Relaxed surfaces of AlTiN2 (R-3m)

Miller indices refer to the conventional cell with roughly a = 2.9 Å, c = 14.7 Å. A slab's termination, or an adsorbate's site, needn't be the most stable one. Unless it was free, the lattice is the bulk crystal's, which may come from another functional.

A (10-17) slab (14 Al, 28 N and 14 Ti atoms), relaxed in r2SCAN:
56
Lattice="5.8117 0 0 -1.4529 7.6333 0 0 0 25.9555" pbc="T T F"
Al 4.359 7.257 7.288
N -0.076 6.005 7.766
N 2.983 6.004 7.767
Ti 1.451 4.879 8.208
Ti 4.364 4.672 8.323
N 0.011 3.273 8.62
N 2.897 3.254 8.598
Al 1.46 1.997 9.004
Al 4.348 1.965 9.022
N -0.002 0.589 9.133
N 2.905 0.618 9.343
Ti 0.037 6.807 9.698
Ti 2.87 6.798 9.697
N 1.454 5.246 10.196
N 4.358 5.24 10.202
Al 0.014 3.863 10.588
Al 2.891 3.862 10.583
N 1.446 2.512 10.924
N 4.366 2.509 10.924
Ti 0 0.988 11.355
Ti 2.906 1.036 11.399
N 0.004 7.167 11.826
N 2.902 7.168 11.821
Al 1.45 5.822 12.159
Al 4.362 5.815 12.161
N 0.001 4.452 12.502
N 2.904 4.453 12.486
Ti 1.456 2.961 12.985
Ti 4.356 2.957 12.97
N -0.001 1.466 13.453
N 2.907 1.465 13.47
Al 1.45 0.103 13.795
Al 4.361 0.096 13.797
N 1.457 6.384 14.134
N 4.355 6.384 14.129
Ti 0 4.93 14.6
Ti 2.906 4.882 14.556
N 1.446 3.409 15.032
N 4.366 3.406 15.032
Al -0.014 2.054 15.368
Al 2.921 2.056 15.372
N 1.454 0.678 15.754
N 4.358 0.672 15.759
Ti 4.322 6.745 16.257
Ti 1.489 6.753 16.259
N 2.906 5.3 16.613
N 0.002 5.328 16.823
Al 1.464 3.953 16.933
Al 4.352 3.92 16.952
N -0.011 2.645 17.335
N 2.915 2.664 17.358
Ti 1.447 1.246 17.633
Ti 4.361 1.039 17.747
N -1.377 7.546 18.19
N 1.376 7.547 18.188
Al 0 6.295 18.667

A (10-17) slab (7 Al, 14 N and 7 Ti atoms), relaxed in r2SCAN with the first 10 atoms held:
28
Lattice="2.9059 0 0 -1.4529 7.6333 0 0 0 25.6207" pbc="T T F"
N 1.453 2.503 10.901
Ti 0 1.023 11.37
N 0 7.176 11.839
Al 1.453 5.808 12.174
N 0 4.439 12.509
Ti 1.453 2.959 12.978
N 0 1.479 13.447
Al 1.453 0.11 13.782
N 1.453 6.375 14.116
Ti 0 4.895 14.586
Al 1.453 7.429 7.337
N 0 6.166 7.706
Ti 1.453 4.791 8.291
N 0 3.329 8.611
Al 1.453 2.026 8.982
N 0 0.627 9.16
Ti 0 6.793 9.752
N 1.453 5.244 10.222
Al 0 3.864 10.6
N 1.453 3.408 15.031
Al 0 2.06 15.379
N 1.453 0.693 15.778
Ti 1.453 6.785 16.389
N 0 5.34 16.623
Al 1.453 3.978 16.916
N 0 2.739 17.365
Ti 1.453 1.22 17.726
N 0 0.046 18.086

A (1 0 -1 10) slab (9 Al, 18 N and 9 Ti atoms), relaxed in r2SCAN:
36
Lattice="2.9059 0 0 0 9.7033 0 0 0 26.2352" pbc="T T F"
N 0 1.548 7.599
Ti 1.453 0.451 8.138
Al 0 5.268 8.117
N 1.453 4.084 8.655
N 0 8.748 8.791
Ti 0 2.685 9.144
Al 1.453 7.582 9.366
N 0 6.233 9.865
N 1.453 1.283 9.978
Ti 1.453 4.874 10.604
Al 0 9.692 10.601
N 1.453 8.406 11.175
N 0 3.469 11.25
Al 1.453 2.197 11.803
Ti 0 7.027 11.894
N 0 0.89 12.379
N 1.453 5.641 12.59
Al 0 4.351 13.118
Ti 1.453 9.203 13.118
N 1.453 3.061 13.646
N 0 7.812 13.856
Ti 0 1.675 14.342
Al 1.453 6.505 14.432
N 0 5.233 14.985
N 1.453 0.296 15.06
Ti 1.453 3.828 15.632
Al 0 8.713 15.634
N 1.453 7.419 16.257
N 0 2.469 16.371
Al 1.453 1.12 16.87
Ti 0 6.018 17.091
N 0 9.657 17.444
N 1.453 4.619 17.58
Al 0 3.434 18.119
Ti 1.453 8.251 18.097
N 0 7.154 18.636
